Relaxed structures from a DFT study of interstitial Cu at the Lomer edge dislocation in Si (Fd-3m)

They can include metastable forms and reference structures, such as a clean host or a free molecule. Learned potentials proposed many of the starting structures, and made any amorphous part.

The defect in the dipole's cell (CuSi560, charge -1), relaxed in r2SCAN:
561
Lattice="19.118 -19.3038 -1.9265 19.1181 19.3038 1.9234 0 0 15.3992" pbc="T T T"
Si 19.235 -17.235 0.002
Si 21.241 -15.858 -0.001
Si 17.456 -15.789 0.025
Si 15.891 -11.686 0.001
Si 19.631 -11.734 0
Si 23.465 -11.733 -0.002
Si 12.124 -11.569 -0.001
Si 25.437 -10.369 -0.002
Si 14.045 -10.302 0
Si 17.777 -10.323 0
Si 21.547 -10.342 -0.002
Si 8.274 -6.481 0
Si 12.107 -6.48 -0.001
Si 15.807 -6.319 -0.001
Si 19.495 -6.205 -0.002
Si 23.336 -6.187 -0.002
Si 27.214 -6.17 -0.002
Si 31.221 -6.001 -0.002
Si 10.19 -5.242 -0.001
Si 6.496 -5.028 0
Si 13.884 -5.027 -0.001
Si 17.549 -4.818 -0.001
Si 21.346 -4.813 -0.002
Si 25.206 -4.766 -0.002
Si 29.093 -4.738 -0.002
Si 33.362 -4.741 -0.002
Cu 30.335 -2.31 -0.002
Si 9.009 -1.245 -0.001
Si 11.387 -1.245 -0.001
Si 5.439 -0.761 -0.001
Si 14.961 -0.76 -0.002
Si 1.596 -0.697 0
Si 18.82 -0.705 -0.001
Si 22.672 -0.664 -0.002
Si 35.988 -0.633 -0.003
Si 26.586 -0.545 -0.002
Si 32.327 -0.341 -0.003
Si 28.973 -3.149 1.777
Si 31.893 -1.794 1.761
Si 18.875 -18.583 1.923
Si 17.612 -14.455 1.946
Si 21.406 -14.491 1.926
Si 19.553 -13.086 1.935
Si 23.4 -13.132 1.926
Si 15.827 -12.998 1.927
Si 10.191 -9.025 1.925
Si 14.04 -9.02 1.926
Si 17.769 -8.991 1.927
Si 21.532 -8.96 1.928
Si 25.411 -8.96 1.944
Si 29.297 -8.912 1.923
Si 8.262 -7.756 1.925
Si 12.119 -7.755 1.925
Si 15.88 -7.63 1.926
Si 19.607 -7.567 1.926
Si 23.442 -7.577 1.929
Si 27.32 -7.521 1.949
Si 10.195 -3.996 1.924
Si 6.597 -3.727 1.925
Si 13.794 -3.726 1.925
Si 17.354 -3.462 1.923
Si 21.143 -3.442 1.922
Si 25.015 -3.363 1.918
Si 33.627 -3.335 1.896
Si 8.511 -2.478 1.924
Si 11.879 -2.478 1.925
Si 5.013 -2.096 1.925
Si 15.379 -2.095 1.923
Si 19.152 -2.051 1.926
Si 22.965 -2.028 1.914
Si 35.674 -2.008 1.917
Si 26.866 -1.931 1.905
Si 7.953 1.903 1.925
Si 12.443 1.903 1.925
Si 3.964 2.031 1.927
Si 16.437 2.029 1.924
Si 20.29 2.06 1.925
Si 24.086 2.098 1.924
Si 27.644 2.436 1.902
Si 31.018 2.465 1.915
Si 10.197 3.123 1.925
Si 6.061 3.353 1.926
Si 14.336 3.353 1.924
Si 18.278 3.445 1.926
Si 22.105 3.462 1.925
Si 25.717 3.689 1.915
Si 32.94 3.718 1.924
Si 29.32 3.97 1.917
Si 8.254 7.494 1.924
Si 12.126 7.501 1.924
Si 16.03 7.583 1.924
Si 19.876 7.564 1.924
Si 23.616 7.61 1.922
Si 27.381 7.731 1.923
Si 10.186 8.942 1.924
Si 14.052 8.954 1.924
Si 17.955 8.961 1.924
Si 21.728 8.976 1.923
Si 25.459 8.998 1.923
Si 29.31 9 1.922
Si 23.69 12.984 1.923
Si 16.125 13.132 1.924
Si 19.992 13.104 1.924
Si 18.138 14.5 1.924
Si 21.946 14.485 1.924
Si 34.616 2.177 1.97
Si 21.226 -15.863 3.85
Si 17.403 -15.839 3.849
Si 8.274 -6.48 3.85
Si 12.109 -6.478 3.849
Si 15.814 -6.316 3.85
Si 19.51 -6.198 3.85
Si 27.333 -6.01 3.831
Si 31.261 -5.977 3.816
Si 10.191 -5.241 3.85
Si 6.495 -5.028 3.85
Si 13.889 -5.027 3.85
Si 17.56 -4.817 3.848
Si 21.367 -4.806 3.848
Si 25.25 -4.74 3.844
Si 33.357 -4.712 3.826
Si 29.28 -4.504 3.78
Si 9.005 -1.245 3.85
Si 14.964 -0.761 3.849
Si 22.692 -0.67 3.846
Si 35.938 -0.659 3.848
Si 26.624 -0.562 3.837
Si 31.997 -0.553 3.794
Si 12.834 0.552 3.85
Si 16.769 0.676 3.85
Si 20.636 0.714 3.849
Si 24.505 0.76 3.846
Si 34.129 0.773 3.838
Si 28.124 1.204 3.831
Si 30.513 1.216 3.829
Si 14.212 4.752 3.85
Si 18.102 4.816 3.85
Si 21.92 4.815 3.85
Si 25.615 4.997 3.84
Si 33.017 5.017 3.849
Si 29.313 5.216 3.844
Si 12.153 6.052 3.85
Si 19.971 6.197 3.85
Si 23.688 6.292 3.845
Si 27.394 6.453 3.847
Si 31.23 6.46 3.848
Si 21.729 10.311 3.849
Si 25.46 10.281 3.849
Si 14.049 10.393 3.848
Si 19.888 11.737 3.85
Si 23.619 11.672 3.849
Si 12.116 11.848 3.842
Si 22.156 15.841 3.849
Si 18.369 15.873 3.843
Si 20.364 17.258 3.844
Si 19.214 -17.245 3.85
Si 15.887 -11.688 3.852
Si 19.632 -11.731 3.859
Si 23.46 -11.739 3.858
Si 12.12 -11.573 3.852
Si 25.431 -10.381 3.862
Si 14.041 -10.305 3.851
Si 17.774 -10.325 3.852
Si 21.548 -10.341 3.857
Si 23.37 -6.17 3.85
Si 11.384 -1.244 3.85
Si 5.426 -0.762 3.851
Si 1.564 -0.703 3.85
Si 18.826 -0.706 3.851
Si 7.556 0.551 3.85
Si 3.623 0.675 3.85
Si 10.195 4.585 3.85
Si 6.179 4.75 3.851
Si 8.235 6.048 3.851
Si 16.103 6.181 3.85
Si 17.959 10.349 3.851
Si 16.045 11.739 3.851
Si 31.578 -1.885 5.746
Si 18.859 -18.592 5.773
Si 17.584 -14.487 5.774
Si 21.398 -14.496 5.776
Si 19.534 -13.108 5.774
Si 23.394 -13.137 5.779
Si 15.82 -13.007 5.774
Si 10.19 -9.023 5.774
Si 14.042 -9.018 5.774
Si 17.773 -8.987 5.774
Si 21.546 -8.947 5.775
Si 25.445 -8.919 5.77
Si 29.31 -8.895 5.766
Si 8.261 -7.755 5.775
Si 12.119 -7.754 5.774
Si 15.883 -7.628 5.774
Si 19.615 -7.564 5.774
Si 23.458 -7.563 5.775
Si 27.368 -7.456 5.765
Si 10.193 -3.994 5.774
Si 6.586 -3.726 5.774
Si 13.8 -3.724 5.774
Si 17.376 -3.459 5.773
Si 21.197 -3.435 5.773
Si 25.142 -3.342 5.769
Si 33.473 -3.333 5.764
Si 29.304 -3.092 5.75
Si 8.505 -2.478 5.774
Si 11.88 -2.478 5.775
Si 4.994 -2.098 5.774
Si 15.392 -2.096 5.773
Si 19.182 -2.051 5.774
Si 23.037 -2.02 5.772
Si 35.583 -2.014 5.768
Si 27.038 -1.895 5.767
Si 7.947 1.902 5.776
Si 12.443 1.903 5.775
Si 3.951 2.027 5.776
Si 16.437 2.03 5.774
Si 20.293 2.057 5.774
Si 24.09 2.092 5.772
Si 34.537 2.097 5.77
Si 27.625 2.444 5.759
Si 31.004 2.447 5.762
Si 10.195 3.123 5.776
Si 6.053 3.351 5.776
Si 14.336 3.354 5.775
Si 18.279 3.444 5.775
Si 22.108 3.458 5.774
Si 25.705 3.698 5.768
Si 32.922 3.704 5.768
Si 29.313 3.962 5.765
Si 8.256 7.495 5.777
Si 12.127 7.502 5.775
Si 16.029 7.585 5.775
Si 19.876 7.563 5.775
Si 23.618 7.606 5.772
Si 27.381 7.726 5.774
Si 10.19 8.945 5.776
Si 14.051 8.957 5.773
Si 17.956 8.961 5.776
Si 21.73 8.973 5.773
Si 25.46 8.995 5.774
Si 29.308 8.998 5.774
Si 23.687 12.986 5.774
Si 19.987 13.107 5.774
Si 16.12 13.151 5.769
Si 18.131 14.505 5.768
Si 21.941 14.485 5.773
Si 19.211 -17.248 7.696
Si 21.222 -15.868 7.696
Si 17.402 -15.841 7.697
Si 15.888 -11.688 7.696
Si 19.635 -11.73 7.689
Si 23.472 -11.724 7.696
Si 12.12 -11.573 7.696
Si 25.448 -10.351 7.696
Si 14.042 -10.305 7.696
Si 17.776 -10.325 7.696
Si 21.551 -10.34 7.692
Si 8.273 -6.479 7.699
Si 12.11 -6.477 7.698
Si 15.818 -6.314 7.698
Si 19.519 -6.195 7.698
Si 23.386 -6.162 7.698
Si 27.345 -6.017 7.698
Si 31.269 -6.006 7.697
Si 10.191 -5.241 7.699
Si 6.492 -5.028 7.699
Si 13.892 -5.026 7.698
Si 17.566 -4.816 7.698
Si 21.381 -4.806 7.698
Si 25.275 -4.733 7.698
Si 33.341 -4.723 7.697
Si 29.306 -4.543 7.698
Si 9.003 -1.245 7.698
Si 11.384 -1.244 7.699
Si 5.419 -0.764 7.699
Si 14.968 -0.762 7.698
Si 1.551 -0.707 7.699
Si 18.834 -0.707 7.698
Si 22.705 -0.669 7.698
Si 35.914 -0.666 7.696
Si 26.649 -0.552 7.697
Si 31.971 -0.552 7.697
Si 7.552 0.549 7.699
Si 12.836 0.55 7.699
Si 3.614 0.671 7.699
Si 16.772 0.675 7.698
Si 20.643 0.713 7.698
Si 24.516 0.761 7.698
Si 34.105 0.765 7.696
Si 28.121 1.225 7.697
Si 30.505 1.228 7.697
Si 10.195 4.587 7.701
Si 6.176 4.75 7.701
Si 14.211 4.754 7.7
Si 18.101 4.816 7.7
Si 21.921 4.813 7.699
Si 25.612 4.997 7.698
Si 33.013 5.003 7.697
Si 29.311 5.203 7.697
Si 8.235 6.05 7.702
Si 12.154 6.055 7.701
Si 16.102 6.183 7.7
Si 19.972 6.196 7.699
Si 23.686 6.293 7.698
Si 27.395 6.447 7.698
Si 31.227 6.449 7.697
Si 21.729 10.311 7.698
Si 25.459 10.281 7.698
Si 14.048 10.403 7.691
Si 17.955 10.355 7.699
Si 16.042 11.75 7.696
Si 19.887 11.739 7.698
Si 23.618 11.672 7.698
Si 12.122 11.87 7.681
Si 22.127 15.843 7.698
Si 18.304 15.872 7.696
Si 20.321 17.254 7.697
Si 18.874 -18.584 9.623
Si 17.611 -14.457 9.599
Si 21.404 -14.493 9.615
Si 19.551 -13.088 9.609
Si 23.398 -13.135 9.614
Si 15.827 -12.999 9.62
Si 10.192 -9.024 9.622
Si 14.043 -9.019 9.621
Si 17.774 -8.989 9.62
Si 21.542 -8.955 9.618
Si 25.444 -8.921 9.624
Si 29.309 -8.896 9.628
Si 8.263 -7.756 9.623
Si 12.12 -7.755 9.622
Si 15.884 -7.63 9.621
Si 19.615 -7.565 9.62
Si 23.455 -7.567 9.619
Si 27.367 -7.457 9.63
Si 10.193 -3.994 9.623
Si 6.586 -3.726 9.623
Si 13.8 -3.724 9.623
Si 17.376 -3.46 9.623
Si 21.196 -3.436 9.623
Si 25.142 -3.341 9.626
Si 33.473 -3.333 9.63
Si 29.305 -3.091 9.644
Si 8.505 -2.479 9.623
Si 11.88 -2.479 9.623
Si 4.994 -2.098 9.624
Si 15.392 -2.096 9.623
Si 19.182 -2.051 9.623
Si 23.037 -2.02 9.624
Si 35.583 -2.014 9.625
Si 27.038 -1.895 9.628
Si 31.579 -1.885 9.649
Si 7.947 1.901 9.623
Si 12.444 1.902 9.623
Si 3.95 2.026 9.623
Si 16.438 2.029 9.623
Si 20.293 2.057 9.623
Si 24.09 2.091 9.624
Si 34.536 2.096 9.623
Si 27.625 2.443 9.635
Si 31.004 2.447 9.633
Si 10.196 3.121 9.623
Si 6.053 3.349 9.623
Si 14.336 3.353 9.623
Si 18.279 3.444 9.623
Si 22.108 3.457 9.623
Si 25.706 3.697 9.627
Si 32.922 3.704 9.626
Si 29.313 3.962 9.63
Si 8.261 7.506 9.623
Si 12.128 7.509 9.624
Si 16.026 7.592 9.623
Si 19.875 7.565 9.623
Si 23.617 7.606 9.624
Si 27.381 7.726 9.621
Si 10.195 8.96 9.624
Si 14.048 8.97 9.623
Si 17.954 8.965 9.623
Si 21.729 8.974 9.623
Si 25.46 8.994 9.622
Si 29.309 8.998 9.621
Si 23.684 12.987 9.622
Si 16.114 13.149 9.624
Si 19.982 13.108 9.623
Si 18.121 14.502 9.623
Si 21.935 14.485 9.623
Si 19.235 -17.235 11.543
Si 21.242 -15.858 11.545
Si 17.456 -15.789 11.52
Si 15.89 -11.687 11.545
Si 19.63 -11.735 11.543
Si 23.461 -11.74 11.537
Si 12.123 -11.57 11.547
Si 25.431 -10.381 11.532
Si 14.044 -10.303 11.546
Si 17.777 -10.324 11.545
Si 21.546 -10.345 11.542
Si 8.274 -6.481 11.548
Si 12.109 -6.479 11.547
Si 15.814 -6.317 11.546
Si 19.51 -6.2 11.545
Si 23.369 -6.172 11.543
Si 10.192 -5.242 11.548
Si 6.495 -5.028 11.548
Si 13.889 -5.028 11.547
Si 17.56 -4.818 11.547
Si 21.367 -4.807 11.547
Si 25.25 -4.741 11.55
Si 9.005 -1.245 11.547
Si 11.384 -1.244 11.548
Si 5.426 -0.763 11.548
Si 14.964 -0.761 11.547
Si 1.564 -0.704 11.549
Si 18.826 -0.706 11.546
Si 35.937 -0.661 11.545
Si 7.556 0.55 11.548
Si 12.835 0.551 11.548
Si 3.622 0.674 11.549
Si 16.769 0.676 11.547
Si 20.636 0.713 11.547
Si 24.506 0.76 11.55
Si 10.197 4.587 11.546
Si 6.18 4.751 11.545
Si 14.212 4.753 11.547
Si 18.1 4.817 11.546
Si 21.92 4.815 11.547
Si 33.016 5.016 11.544
Si 8.237 6.051 11.544
Si 12.154 6.055 11.546
Si 16.101 6.184 11.546
Si 19.971 6.197 11.546
Si 27.394 6.453 11.548
Si 31.23 6.459 11.545
Si 21.728 10.313 11.547
Si 25.459 10.281 11.546
Si 17.955 10.355 11.549
Si 19.886 11.74 11.548
Si 23.618 11.672 11.546
Si 22.127 15.843 11.548
Si 18.304 15.872 11.55
Si 20.321 17.254 11.549
Si 27.333 -6.011 11.563
Si 31.262 -5.977 11.579
Si 33.357 -4.712 11.569
Si 29.28 -4.504 11.614
Si 22.692 -0.67 11.551
Si 26.624 -0.562 11.558
Si 31.997 -0.554 11.6
Si 34.129 0.773 11.554
Si 28.124 1.203 11.563
Si 30.513 1.216 11.566
Si 25.615 4.997 11.555
Si 29.313 5.215 11.551
Si 23.687 6.292 11.55
Si 14.048 10.403 11.556
Si 16.042 11.75 11.552
Si 12.122 11.869 11.567
Si 27.32 -7.521 13.446
Si 34.616 2.176 13.423
Si 18.911 -18.578 13.473
Si 17.604 -14.466 13.472
Si 21.408 -14.49 13.471
Si 19.547 -13.095 13.472
Si 23.401 -13.131 13.47
Si 15.831 -12.996 13.473
Si 10.191 -9.023 13.473
Si 14.041 -9.02 13.472
Si 17.769 -8.991 13.471
Si 21.533 -8.959 13.468
Si 25.411 -8.96 13.451
Si 29.297 -8.912 13.471
Si 8.262 -7.755 13.473
Si 12.119 -7.755 13.472
Si 15.881 -7.63 13.472
Si 19.607 -7.567 13.47
Si 23.442 -7.576 13.466
Si 10.195 -3.996 13.473
Si 6.597 -3.728 13.473
Si 13.793 -3.727 13.472
Si 17.354 -3.463 13.473
Si 21.143 -3.443 13.473
Si 25.014 -3.364 13.477
Si 33.627 -3.334 13.499
Si 8.512 -2.479 13.473
Si 11.879 -2.479 13.473
Si 5.013 -2.096 13.474
Si 15.379 -2.096 13.473
Si 19.151 -2.052 13.47
Si 22.965 -2.029 13.482
Si 35.674 -2.008 13.477
Si 26.864 -1.931 13.489
Si 7.953 1.903 13.472
Si 12.444 1.904 13.472
Si 3.964 2.031 13.471
Si 16.437 2.03 13.472
Si 20.29 2.061 13.471
Si 24.086 2.098 13.472
Si 27.644 2.436 13.491
Si 31.018 2.465 13.48
Si 10.198 3.124 13.471
Si 6.061 3.353 13.47
Si 14.336 3.354 13.473
Si 18.278 3.446 13.471
Si 22.105 3.462 13.472
Si 25.717 3.689 13.48
Si 32.94 3.718 13.47
Si 29.32 3.97 13.477
Si 8.256 7.494 13.47
Si 12.127 7.501 13.472
Si 16.03 7.584 13.473
Si 19.876 7.563 13.471
Si 23.616 7.609 13.472
Si 27.381 7.731 13.471
Si 10.19 8.945 13.472
Si 14.051 8.957 13.475
Si 17.956 8.96 13.472
Si 21.728 8.975 13.472
Si 25.459 8.997 13.471
Si 29.31 9 13.471
Si 23.688 12.986 13.471
Si 19.987 13.107 13.473
Si 16.12 13.15 13.478
Si 18.131 14.505 13.479
Si 21.941 14.485 13.473
Si 28.971 -3.15 13.618
Si 31.893 -1.794 13.633
Si 7.564 0.552 15.398
Si 12.833 0.553 15.398
Si 3.642 0.681 15.399
Si 16.765 0.675 15.398
Si 20.627 0.72 15.397
Si 24.486 0.769 15.398
Si 34.318 0.959 15.396
Si 28.163 1.163 15.396
Si 30.575 1.202 15.397
Si 10.196 4.585 15.398
Si 6.179 4.749 15.397
Si 14.211 4.752 15.398
Si 18.102 4.815 15.398
Si 21.92 4.816 15.398
Si 25.613 5.002 15.397
Si 33.024 5.017 15.396
Si 29.315 5.223 15.397
Si 8.235 6.048 15.397
Si 12.153 6.053 15.398
Si 16.103 6.18 15.398
Si 19.971 6.198 15.398
Si 23.685 6.295 15.397
Si 27.394 6.456 15.397
Si 31.235 6.46 15.396
Si 17.959 10.349 15.397
Si 21.729 10.312 15.396
Si 25.459 10.282 15.397
Si 14.049 10.393 15.4
Si 16.045 11.739 15.397
Si 19.888 11.738 15.397
Si 23.619 11.673 15.397
Si 12.116 11.847 15.406
Si 22.156 15.841 15.398
Si 18.369 15.873 15.404
Si 20.364 17.257 15.402
